Relaxed structures from a DFT study of these cases:
- tricarbonyl(2,3-dimethylbutadiene)ruthenium adsorbed on a full inhibitor layer of pyridine (bound by pyridine → C5H4N* + ½ H2; 4.7 per nm²) on bare Cu(111)
- the reaction [C5H4N]* + Ru(dmbd)(CO)3 → [C5H4N]Ru(dmbd)(CO)2* + CO (Ru(dmbd)(CO)3 = tricarbonyl(2,3-dimethylbutadiene)ruthenium) at a full inhibitor layer of pyridine (bound by pyridine → C5H4N* + ½ H2; 4.7 per nm²) on bare Cu(111)
- the reaction Ru(dmbd)(CO)3 → Ru(dmbd)(CO)2* + CO* (Ru(dmbd)(CO)3 = tricarbonyl(2,3-dimethylbutadiene)ruthenium) at a full inhibitor layer of pyridine (bound by pyridine → C5H4N* + ½ H2; 4.7 per nm²) on bare Cu(111)
- the reaction Ru(dmbd)(CO)3 → Ru(CO)3* + dmbd* (Ru(dmbd)(CO)3 = tricarbonyl(2,3-dimethylbutadiene)ruthenium) at a full inhibitor layer of pyridine (bound by pyridine → C5H4N* + ½ H2; 4.7 per nm²) on bare Cu(111)
- tricarbonyl(2,3-dimethylbutadiene)ruthenium adsorbed on a full inhibitor layer of pyridine (bound by pyridine → C5H4N* + ½ H2; 4.7 per nm²), less one molecule per cell, on bare Cu(111)
- the reaction Ru(dmbd)(CO)3 → Ru(dmbd)(CO)2* + CO* (Ru(dmbd)(CO)3 = tricarbonyl(2,3-dimethylbutadiene)ruthenium) at a full inhibitor layer of pyridine (bound by pyridine → C5H4N* + ½ H2; 4.7 per nm²), less one molecule per cell, on bare Cu(111)
- the reaction [C5H4N]* + Ru(dmbd)(CO)3 → [C5H4N]Ru(dmbd)(CO)2* + CO (Ru(dmbd)(CO)3 = tricarbonyl(2,3-dimethylbutadiene)ruthenium) at a full inhibitor layer of pyridine (bound by pyridine → C5H4N* + ½ H2; 4.7 per nm²), less one molecule per cell, on bare Cu(111)

They can include metastable forms and reference structures, such as a clean host or a free molecule. Learned potentials proposed many of the starting structures, and made any amorphous part.

A slab (C39Cu108H34N6O3Ru), relaxed in r2SCAN+rVV10 with the first 54 atoms held:
191
Lattice="13.0813 0 0 -6.5407 11.3288 0 0 0 30" pbc="T T F"
Cu 2.907 0 6
Cu 7.267 0 6
Cu 11.628 0 6
Cu 0.727 1.259 6
Cu 5.087 1.259 6
Cu 9.448 1.259 6
Cu -1.454 2.518 6
Cu 2.907 2.518 6
Cu 7.267 2.518 6
Cu 0.727 3.776 6
Cu 5.087 3.776 6
Cu 9.448 3.776 6
Cu -1.454 5.035 6
Cu 2.907 5.035 6
Cu 7.267 5.035 6
Cu -3.634 6.294 6
Cu 0.727 6.294 6
Cu 5.087 6.294 6
Cu -1.454 7.553 6
Cu 2.907 7.553 6
Cu 7.267 7.553 6
Cu -3.634 8.811 6
Cu 0.727 8.811 6
Cu 5.087 8.811 6
Cu -5.814 10.07 6
Cu -1.453 10.07 6
Cu 2.907 10.07 6
Cu 1.454 0 8.056
Cu 5.814 0 8.056
Cu 10.174 0 8.056
Cu -0.727 1.259 8.056
Cu 3.634 1.259 8.056
Cu 7.994 1.259 8.056
Cu 1.454 2.518 8.056
Cu 5.814 2.518 8.056
Cu 10.174 2.518 8.056
Cu -0.727 3.776 8.056
Cu 3.634 3.776 8.056
Cu 7.994 3.776 8.056
Cu -2.907 5.035 8.056
Cu 1.454 5.035 8.056
Cu 5.814 5.035 8.056
Cu -0.727 6.294 8.056
Cu 3.634 6.294 8.056
Cu 7.994 6.294 8.056
Cu -2.907 7.553 8.056
Cu 1.454 7.553 8.056
Cu 5.814 7.553 8.056
Cu -5.087 8.811 8.056
Cu -0.727 8.811 8.056
Cu 3.634 8.811 8.056
Cu -2.907 10.07 8.056
Cu 1.454 10.07 8.056
Cu 5.814 10.07 8.056
Cu 6.547 1.237 10.049
Cu 0.002 0.016 10.096
Cu 8.714 0.001 10.123
Cu 2.173 1.249 10.051
Cu 10.91 1.247 10.132
Cu 4.354 2.483 10.132
Cu 8.745 2.5 10.097
Cu 6.521 3.773 10.121
Cu 10.897 3.774 10.056
Cu 0.002 5.012 10.111
Cu 4.358 5.001 10.09
Cu 8.707 5.017 10.136
Cu -2.214 6.305 10.124
Cu 2.179 6.274 10.071
Cu 6.521 6.272 10.15
Cu -0.026 7.54 10.087
Cu 8.704 7.536 10.054
Cu 4.37 7.554 10.109
Cu 2.174 8.8 10.063
Cu 6.53 8.791 10.143
Cu -4.396 10.053 10.076
Cu -0.023 10.061 10.126
Cu 4.381 10.06 10.114
Cu -2.167 11.305 10.097
Cu -0.008 2.518 10.16
Cu 2.181 3.767 10.153
Cu -2.166 8.8 10.151
Cu 7.295 2.472 12.028
Cu -3.633 11.278 12.042
Cu 5.158 1.189 12.134
Cu -1.478 5.079 12.079
Cu 2.884 5.109 12.148
Cu 0.726 6.329 12.107
Cu 5.026 6.262 12.15
Cu 2.857 7.573 12.087
Cu -3.681 8.83 12.069
Cu 0.744 8.802 12.1
Cu 2.899 10.011 12.084
Cu 11.687 0.024 12.159
Cu 9.444 1.132 12.173
Cu 0.783 1.268 12.176
Cu 2.917 2.402 12.154
Cu -1.466 2.611 12.168
Cu 5.067 3.635 12.183
Cu 9.491 3.791 12.152
Cu 0.689 3.897 12.236
Cu 7.226 4.908 12.201
Cu -3.661 6.356 12.176
Cu -1.443 7.525 12.238
Cu 7.301 7.541 12.169
Cu 5.079 8.719 12.215
Cu -5.802 10.104 12.151
Cu 0.73 11.3 12.173
Cu -1.529 9.986 12.29
C 6.256 0.395 13.831
C 1.792 2.108 13.825
C 10.273 3.015 13.839
C 4.153 5.518 13.8
C 8.162 6.74 13.837
C 5.674 10.671 13.91
N 9.822 1.732 14.01
N 4.505 4.208 13.999
C -1.323 7.559 14.041
N 1.087 3.258 14.074
N 7.604 5.506 14.062
N 5.58 9.314 14.056
N -1.205 10.755 14.148
H 7.407 2.024 14.608
H 2.745 0.423 14.741
H 3.512 7.31 14.773
H -4.064 8.462 14.785
C 6.706 1.238 14.86
C 2.21 1.346 14.928
H -2.165 4.781 14.885
C 3.818 6.282 14.926
H 1.474 8.429 14.86
H -0.577 1.187 14.967
C 10.579 3.755 14.992
C 8.597 7.475 14.951
C 12.442 0.109 15.061
H 9.362 0.146 15.227
C 9.699 1.177 15.213
C 4.465 3.658 15.213
O -1.318 7.64 15.204
H 5.756 7.644 15.248
C 5.773 8.725 15.24
H 4.66 2.598 15.259
C 0.785 3.638 15.315
C 7.504 5.002 15.29
H 7.072 4.011 15.369
H 0.198 4.543 15.412
C -1.683 10.642 15.389
H -2.443 9.885 15.547
H 1.161 9.938 15.718
C 1.677 8.98 15.782
H 2.757 9.18 15.802
H 1.156 6.347 15.896
C 6.256 1.086 16.16
C 1.927 1.749 16.225
C 3.916 5.753 16.204
C 8.472 6.965 16.236
C 10.417 3.195 16.255
C 6.025 10.84 16.305
C 5.296 0.118 16.432
C 9.974 1.884 16.373
C 1.19 2.91 16.427
C 4.215 4.404 16.352
C 7.92 5.702 16.413
C 5.981 9.454 16.399
H 6.624 1.737 16.948
C 1.05 6.767 16.889
C 1.277 8.183 16.989
H 2.263 1.153 17.067
H 10.631 3.775 17.141
H 3.731 6.377 17.07
H -4.288 7.547 17.091
H 12.717 0.121 17.19
H 9.857 1.41 17.34
H 4.245 3.929 17.325
H 6.12 8.94 17.342
H 0.929 3.258 17.419
H 7.82 5.26 17.397
H -1.651 11.316 17.425
Ru -0.84 7.68 17.496
H 1.261 10.859 17.6
H 1.381 6.107 17.684
C -1.713 6.152 18.122
C -2.199 8.826 18.098
C 0.932 8.806 18.212
O -3.032 9.512 18.517
C 1.161 10.256 18.499
O -2.135 5.288 18.767
H 2.087 10.358 19.077
H 0.356 10.669 19.111
C 0.335 7.931 19.21
H 0.839 7.003 19.472
H -0.092 8.428 20.075

A slab (C39Cu108H34N6O3Ru), relaxed in r2SCAN+rVV10 with the first 54 atoms held:
191
Lattice="13.0813 0 0 -6.5407 11.3288 0 0 0 30" pbc="T T F"
Cu 2.907 0 6
Cu 7.267 0 6
Cu 11.628 0 6
Cu 0.727 1.259 6
Cu 5.087 1.259 6
Cu 9.448 1.259 6
Cu -1.454 2.518 6
Cu 2.907 2.518 6
Cu 7.267 2.518 6
Cu 0.727 3.776 6
Cu 5.087 3.776 6
Cu 9.448 3.776 6
Cu -1.454 5.035 6
Cu 2.907 5.035 6
Cu 7.267 5.035 6
Cu -3.634 6.294 6
Cu 0.727 6.294 6
Cu 5.087 6.294 6
Cu -1.454 7.553 6
Cu 2.907 7.553 6
Cu 7.267 7.553 6
Cu -3.634 8.811 6
Cu 0.727 8.811 6
Cu 5.087 8.811 6
Cu -5.814 10.07 6
Cu -1.453 10.07 6
Cu 2.907 10.07 6
Cu 1.454 0 8.056
Cu 5.814 0 8.056
Cu 10.174 0 8.056
Cu -0.727 1.259 8.056
Cu 3.634 1.259 8.056
Cu 7.994 1.259 8.056
Cu 1.454 2.518 8.056
Cu 5.814 2.518 8.056
Cu 10.174 2.518 8.056
Cu -0.727 3.776 8.056
Cu 3.634 3.776 8.056
Cu 7.994 3.776 8.056
Cu -2.907 5.035 8.056
Cu 1.454 5.035 8.056
Cu 5.814 5.035 8.056
Cu -0.727 6.294 8.056
Cu 3.634 6.294 8.056
Cu 7.994 6.294 8.056
Cu -2.907 7.553 8.056
Cu 1.454 7.553 8.056
Cu 5.814 7.553 8.056
Cu -5.087 8.811 8.056
Cu -0.727 8.811 8.056
Cu 3.634 8.811 8.056
Cu -2.907 10.07 8.056
Cu 1.454 10.07 8.056
Cu 5.814 10.07 8.056
Cu 8.699 7.535 10.043
Cu -0.001 0.014 10.097
Cu 8.712 0.007 10.138
Cu 6.549 1.244 10.063
Cu 10.907 1.247 10.143
Cu 2.173 1.25 10.053
Cu 8.749 2.502 10.104
Cu -2.178 3.783 10.082
Cu 2.181 3.754 10.144
Cu 6.522 3.777 10.142
Cu 0.003 5.004 10.116
Cu 4.358 4.994 10.093
Cu 8.702 5.012 10.144
Cu -2.22 6.282 10.087
Cu 2.161 6.269 10.076
Cu -0.011 7.541 10.052
Cu 4.368 7.545 10.099
Cu -2.172 8.803 10.106
Cu 2.181 8.805 10.058
Cu 6.53 8.792 10.139
Cu -4.398 10.059 10.079
Cu -0.017 10.072 10.114
Cu 4.379 10.06 10.115
Cu -2.164 11.314 10.105
Cu -0.009 2.509 10.162
Cu 4.369 2.487 10.159
Cu 6.518 6.269 10.159
Cu 7.304 2.485 12.048
Cu -1.473 5.102 12.144
Cu 2.874 5.083 12.12
Cu -1.474 7.549 12.123
Cu 2.852 7.574 12.067
Cu -3.677 8.828 12.052
Cu 0.745 8.81 12.075
Cu 2.897 10.018 12.092
Cu -3.624 11.275 12.051
Cu 11.691 0.024 12.174
Cu 9.448 1.14 12.201
Cu 5.174 1.174 12.189
Cu 0.795 1.262 12.18
Cu 2.941 2.393 12.152
Cu -1.468 2.606 12.176
Cu 9.496 3.8 12.169
Cu 0.699 3.854 12.249
Cu 7.224 4.926 12.232
Cu 0.719 6.343 12.151
Cu 5.008 6.254 12.159
Cu -3.661 6.369 12.161
Cu 7.296 7.547 12.163
Cu 5.067 8.707 12.191
Cu -1.52 9.95 12.226
Cu -5.805 10.107 12.158
Cu 0.731 11.312 12.202
Cu 5.083 3.64 12.253
C -0.707 6.411 13.518
C 1.885 2.076 13.836
C 4.036 5.531 13.786
C 8.21 6.767 13.821
C 6.193 0.254 13.874
C 10.166 3.05 13.886
C 5.697 10.617 13.907
N 5.54 9.264 14.035
N 9.776 1.748 14.055
N 1.128 3.191 14.097
N 4.54 4.291 14.081
N 7.614 5.562 14.093
N -1.118 10.467 14.115
H 3.037 7.248 14.584
H 2.944 0.433 14.729
O -0.712 6.416 14.706
H -3.928 8.484 14.685
H 7.128 1.946 14.809
C 3.461 6.281 14.828
C 2.343 1.316 14.926
H -2.322 4.833 14.934
C 8.705 7.519 14.9
H -0.491 1.105 14.995
C 6.526 1.061 14.981
C 10.463 3.798 15.036
C 12.486 0.03 15.071
H 5.6 7.566 15.201
H 0.982 8.381 15.237
C 5.684 8.646 15.212
H 9.396 0.145 15.279
C 9.687 1.191 15.262
C 0.81 3.54 15.346
C 4.487 3.812 15.326
C 7.518 5.108 15.342
C -1.531 10.145 15.334
H -2.119 9.237 15.425
H 4.861 2.807 15.464
H 7.055 4.136 15.464
H 0.216 4.439 15.459
H 1.315 10.026 15.777
H 2.559 8.801 15.929
C 1.481 8.972 16.006
C 3.442 5.805 16.129
C 2.023 1.677 16.226
C 8.6 7.055 16.203
C 6.068 0.759 16.252
C 10.344 3.232 16.299
C 6.036 10.734 16.306
C 9.951 1.906 16.421
C 1.232 2.799 16.443
C 3.974 4.545 16.385
C 7.991 5.826 16.432
C 5.925 9.35 16.38
C -1.24 10.933 16.448
H -0.707 7.509 16.661
H 3.005 6.397 16.927
H -4.098 7.642 17.032
H 2.382 1.085 17.062
H 6.289 1.415 17.088
H 10.554 3.828 17.182
H 6.207 11.322 17.202
H 6.035 8.817 17.317
H 9.858 1.43 17.389
H 0.956 3.115 17.441
H 3.967 4.117 17.38
H 7.891 5.419 17.431
C 0.993 8.6 17.38
H -1.824 10.77 17.378
H 2.907 10.552 17.542
C -0.181 7.805 17.558
H -0.228 7.081 18.364
C 1.59 9.158 18.54
C 2.814 10.02 18.487
H 3.713 9.405 18.601
Ru -0.53 9.749 18.575
H 2.811 10.747 19.302
C -2.142 9.159 19.351
C 6.198 0.041 19.503
C 0.929 8.829 19.79
O -3.046 8.689 19.891
H 0.676 7.793 20.002
O 6.365 1.013 20.104
H 1.275 9.364 20.668

A slab (C30Cu108H24N6), relaxed in r2SCAN+rVV10 with the first 54 atoms held:
168
Lattice="13.0813 0 0 -6.5407 11.3288 0 0 0 25" pbc="T T F"
Cu 2.907 0 6
Cu 7.267 0 6
Cu 11.628 0 6
Cu 0.727 1.259 6
Cu 5.087 1.259 6
Cu 9.448 1.259 6
Cu -1.454 2.518 6
Cu 2.907 2.518 6
Cu 7.267 2.518 6
Cu 0.727 3.776 6
Cu 5.087 3.776 6
Cu 9.448 3.776 6
Cu -1.454 5.035 6
Cu 2.907 5.035 6
Cu 7.267 5.035 6
Cu -3.634 6.294 6
Cu 0.727 6.294 6
Cu 5.087 6.294 6
Cu -1.454 7.553 6
Cu 2.907 7.553 6
Cu 7.267 7.553 6
Cu -3.634 8.811 6
Cu 0.727 8.811 6
Cu 5.087 8.811 6
Cu -5.814 10.07 6
Cu -1.453 10.07 6
Cu 2.907 10.07 6
Cu 1.454 0 8.056
Cu 5.814 0 8.056
Cu 10.174 0 8.056
Cu -0.727 1.259 8.056
Cu 3.634 1.259 8.056
Cu 7.994 1.259 8.056
Cu 1.454 2.518 8.056
Cu 5.814 2.518 8.056
Cu 10.174 2.518 8.056
Cu -0.727 3.776 8.056
Cu 3.634 3.776 8.056
Cu 7.994 3.776 8.056
Cu -2.907 5.035 8.056
Cu 1.454 5.035 8.056
Cu 5.814 5.035 8.056
Cu -0.727 6.294 8.056
Cu 3.634 6.294 8.056
Cu 7.994 6.294 8.056
Cu -2.907 7.553 8.056
Cu 1.454 7.553 8.056
Cu 5.814 7.553 8.056
Cu -5.087 8.811 8.056
Cu -0.727 8.811 8.056
Cu 3.634 8.811 8.056
Cu -2.907 10.07 8.056
Cu 1.454 10.07 8.056
Cu 5.814 10.07 8.056
Cu 8.697 7.531 10.046
Cu -0.001 0.017 10.098
Cu 8.715 0.011 10.134
Cu 2.176 1.248 10.052
Cu 6.548 1.244 10.059
Cu 10.905 1.249 10.146
Cu 8.744 2.504 10.102
Cu 6.521 3.777 10.141
Cu 10.9 3.773 10.061
Cu 0.009 5 10.112
Cu 4.357 4.997 10.099
Cu 8.702 5.019 10.145
Cu -2.222 6.283 10.09
Cu 2.173 6.27 10.069
Cu -0.011 7.54 10.062
Cu 4.366 7.55 10.109
Cu -2.18 8.808 10.094
Cu 2.176 8.803 10.063
Cu 6.526 8.792 10.139
Cu -4.399 10.055 10.078
Cu -0.018 10.064 10.112
Cu 4.376 10.063 10.119
Cu -2.161 11.314 10.105
Cu -0.006 2.512 10.171
Cu 4.37 2.485 10.161
Cu 2.182 3.759 10.151
Cu 6.513 6.271 10.161
Cu 7.3 2.48 12.046
Cu -3.627 11.268 12.045
Cu 2.936 2.395 12.145
Cu -1.469 5.101 12.084
Cu 2.873 5.102 12.137
Cu 0.692 6.333 12.111
Cu -1.452 7.519 12.101
Cu 2.84 7.574 12.079
Cu -3.674 8.817 12.051
Cu 0.724 8.782 12.093
Cu 2.881 10.015 12.092
Cu -5.805 10.104 12.149
Cu 11.686 0.035 12.169
Cu 9.42 1.133 12.216
Cu 5.168 1.186 12.197
Cu 0.794 1.267 12.188
Cu -1.469 2.613 12.18
Cu 5.081 3.655 12.245
Cu 9.498 3.797 12.15
Cu 7.237 4.923 12.226
Cu 5.007 6.265 12.171
Cu -3.629 6.367 12.176
Cu 7.302 7.542 12.164
Cu 5.068 8.719 12.205
Cu -1.52 9.923 12.209
Cu 0.708 11.303 12.184
Cu 0.688 3.889 12.258
C 1.871 2.091 13.831
C 10.293 3.028 13.838
C 4.038 5.536 13.811
C 8.204 6.791 13.827
C 6.019 0.33 13.857
C 5.661 10.666 13.917
N 5.529 9.311 14.048
N 9.773 1.777 14.058
N 1.165 3.242 14.088
N 4.555 4.292 14.079
N 7.662 5.555 14.08
N -1.146 10.458 14.08
H 2.892 0.429 14.739
H 3.088 7.259 14.68
H -4.01 8.535 14.728
H 7.028 1.959 14.816
H -2.022 4.789 14.799
C 2.324 1.336 14.928
C 3.52 6.284 14.887
C 8.662 7.548 14.92
C 6.51 1.02 14.978
H -0.534 1.162 14.996
C 10.663 3.79 14.959
C 12.449 0.086 15.077
H 5.611 7.62 15.221
C 5.679 8.701 15.227
H 9.253 0.264 15.348
C 9.642 1.275 15.284
C 0.898 3.631 15.336
C 4.562 3.803 15.321
C 7.593 5.071 15.319
C -1.279 9.943 15.3
H 4.936 2.793 15.435
H 7.18 4.074 15.423
H 0.354 4.564 15.437
H -1.762 8.972 15.359
C 2.039 1.73 16.226
C 10.498 3.287 16.243
C 3.579 5.8 16.184
C 8.568 7.057 16.214
C 6.36 0.505 16.258
C 6.006 10.797 16.314
C 9.98 2.008 16.415
C 1.304 2.892 16.439
C 4.11 4.534 16.408
C 8.024 5.794 16.423
C 5.905 9.412 16.395
C -0.815 10.606 16.429
H 3.202 6.396 17.009
H 6.748 1.048 17.114
H 2.386 1.136 17.066
H 10.769 3.889 17.104
H -4.173 7.655 17.054
H 12.715 0.063 17.206
H 6.006 8.884 17.335
H 9.858 1.57 17.398
H 1.065 3.239 17.437
H 4.151 4.101 17.4
H 7.94 5.365 17.414
H -0.94 10.164 17.41

A slab (C39Cu108H34N6O3Ru), relaxed in r2SCAN+rVV10 with the first 54 atoms held:
191
Lattice="13.0813 0 0 -6.5407 11.3288 0 0 0 30" pbc="T T F"
Cu 2.907 0 6
Cu 7.267 0 6
Cu 11.628 0 6
Cu 0.727 1.259 6
Cu 5.087 1.259 6
Cu 9.448 1.259 6
Cu -1.454 2.518 6
Cu 2.907 2.518 6
Cu 7.267 2.518 6
Cu 0.727 3.776 6
Cu 5.087 3.776 6
Cu 9.448 3.776 6
Cu -1.454 5.035 6
Cu 2.907 5.035 6
Cu 7.267 5.035 6
Cu -3.634 6.294 6
Cu 0.727 6.294 6
Cu 5.087 6.294 6
Cu -1.454 7.553 6
Cu 2.907 7.553 6
Cu 7.267 7.553 6
Cu -3.634 8.811 6
Cu 0.727 8.811 6
Cu 5.087 8.811 6
Cu -5.814 10.07 6
Cu -1.453 10.07 6
Cu 2.907 10.07 6
Cu 1.454 0 8.056
Cu 5.814 0 8.056
Cu 10.174 0 8.056
Cu -0.727 1.259 8.056
Cu 3.634 1.259 8.056
Cu 7.994 1.259 8.056
Cu 1.454 2.518 8.056
Cu 5.814 2.518 8.056
Cu 10.174 2.518 8.056
Cu -0.727 3.776 8.056
Cu 3.634 3.776 8.056
Cu 7.994 3.776 8.056
Cu -2.907 5.035 8.056
Cu 1.454 5.035 8.056
Cu 5.814 5.035 8.056
Cu -0.727 6.294 8.056
Cu 3.634 6.294 8.056
Cu 7.994 6.294 8.056
Cu -2.907 7.553 8.056
Cu 1.454 7.553 8.056
Cu 5.814 7.553 8.056
Cu -5.087 8.811 8.056
Cu -0.727 8.811 8.056
Cu 3.634 8.811 8.056
Cu -2.907 10.07 8.056
Cu 1.454 10.07 8.056
Cu 5.814 10.07 8.056
Cu 2.173 1.239 10.045
Cu 8.713 0.025 10.143
Cu 6.547 1.248 10.052
Cu -0.006 2.517 10.15
Cu 4.35 2.489 10.137
Cu 8.747 2.504 10.111
Cu 6.515 3.782 10.134
Cu 10.901 3.774 10.065
Cu 0.014 5.002 10.105
Cu 4.356 5.014 10.099
Cu -2.213 6.287 10.087
Cu 2.186 6.271 10.084
Cu 6.52 6.264 10.135
Cu -0.004 7.539 10.064
Cu 8.712 7.526 10.063
Cu 4.361 7.559 10.1
Cu -2.164 8.816 10.112
Cu 2.172 8.797 10.07
Cu 6.522 8.796 10.125
Cu -4.395 10.042 10.085
Cu -0.01 10.07 10.131
Cu 4.348 10.069 10.067
Cu -2.156 11.309 10.089
Cu 6.534 11.312 10.141
Cu 10.91 1.238 10.167
Cu 2.182 3.758 10.156
Cu 8.708 5.015 10.154
Cu 7.276 2.506 12.036
Cu -3.595 11.268 12.019
Cu 0.742 1.226 12.132
Cu 5.144 1.215 12.13
Cu -1.44 5.084 12.065
Cu 2.889 5.107 12.149
Cu 0.715 6.332 12.112
Cu -1.417 7.529 12.102
Cu 7.287 7.515 12.095
Cu 2.856 7.571 12.12
Cu -3.609 8.768 12.073
Cu 0.722 8.785 12.114
Cu 2.838 10.024 12.078
Cu 2.885 2.378 12.16
Cu -1.452 2.567 12.181
Cu 5.024 3.677 12.193
Cu 9.513 3.768 12.156
Cu 7.22 4.951 12.234
Cu -3.591 6.341 12.185
Cu 5.05 6.362 12.153
Cu 5.018 8.843 12.162
Cu -5.69 10.008 12.199
Cu 0.714 11.323 12.2
Cu 5.073 11.27 12.203
Cu 9.415 1.162 12.265
Cu 0.71 3.893 12.255
Cu -1.502 9.957 12.291
C 6.198 0.428 13.833
C 1.663 1.99 13.79
C 10.442 2.964 13.833
C 4.327 5.714 13.848
C 5.364 10.077 13.84
N 4.371 4.348 13.962
C 8.779 6.277 13.984
N 6.701 9.851 14.046
N 9.804 1.791 14.141
N 1.091 3.199 14.095
N 7.756 5.384 14.114
N -1.232 10.753 14.138
H 2.405 0.158 14.605
H 7.215 2.152 14.609
H -1.804 4.762 14.652
C 1.937 1.104 14.844
C 6.528 1.346 14.847
H 3.45 10.131 14.802
C 10.802 3.816 14.891
H 4.036 7.544 14.931
C 4.081 6.465 15.011
H 0.576 6.749 15.04
H -2.971 7.575 15.049
C 4.515 10.004 14.959
H 4.111 2.657 15.111
C 4.129 3.738 15.134
C -3.781 6.86 15.15
C 7.186 9.539 15.246
H 6.488 4.308 15.325
C 7.287 5.037 15.316
H -0.622 7.993 15.274
H -4.833 9.328 15.295
C -1.797 10.68 15.346
C 9.556 1.449 15.404
C 0.803 3.525 15.353
H 0.384 4.511 15.507
H -2.516 9.879 15.488
H 9.025 0.517 15.556
C -0.049 7.231 15.804
H 0.667 9.81 15.97
C 5.978 1.246 16.114
C 1.583 1.413 16.148
C 10.54 3.465 16.207
C 3.945 5.843 16.24
H -0.736 6.486 16.209
C 5.025 9.742 16.222
C 3.945 4.449 16.303
C 5.045 0.245 16.365
C 1.005 2.648 16.411
C 8.806 6.517 16.4
C 6.382 9.484 16.374
C 9.913 2.255 16.476
C 7.784 5.579 16.489
C 1.167 9.24 16.745
C 0.836 7.854 16.836
H 1.755 0.7 16.949
H 6.248 1.957 16.889
H -2.268 4.134 17.018
H 2.167 9.58 16.978
H 3.824 6.436 17.141
H 4.369 9.713 17.086
H 3.805 3.918 17.237
H 4.56 0.16 17.327
H -3.87 6.974 17.296
H 6.815 9.239 17.336
H 0.714 2.934 17.414
H 7.372 5.271 17.443
H 9.685 1.942 17.488
H 1.705 5.073 17.717
H -0.004 5.447 17.934
C 1.328 7.153 17.98
O -2.785 9.104 18.018
C -1.655 9.052 18.237
C 1.003 5.717 18.254
H 2.921 8.574 18.486
Ru 0.184 8.875 18.717
C 2.152 7.921 18.881
H 1.095 5.5 19.319
C 0.588 10.656 19.293
O 7.397 0.405 19.577
H 2.429 7.436 19.811
C -0.307 8.116 20.39
O -0.533 7.645 21.41
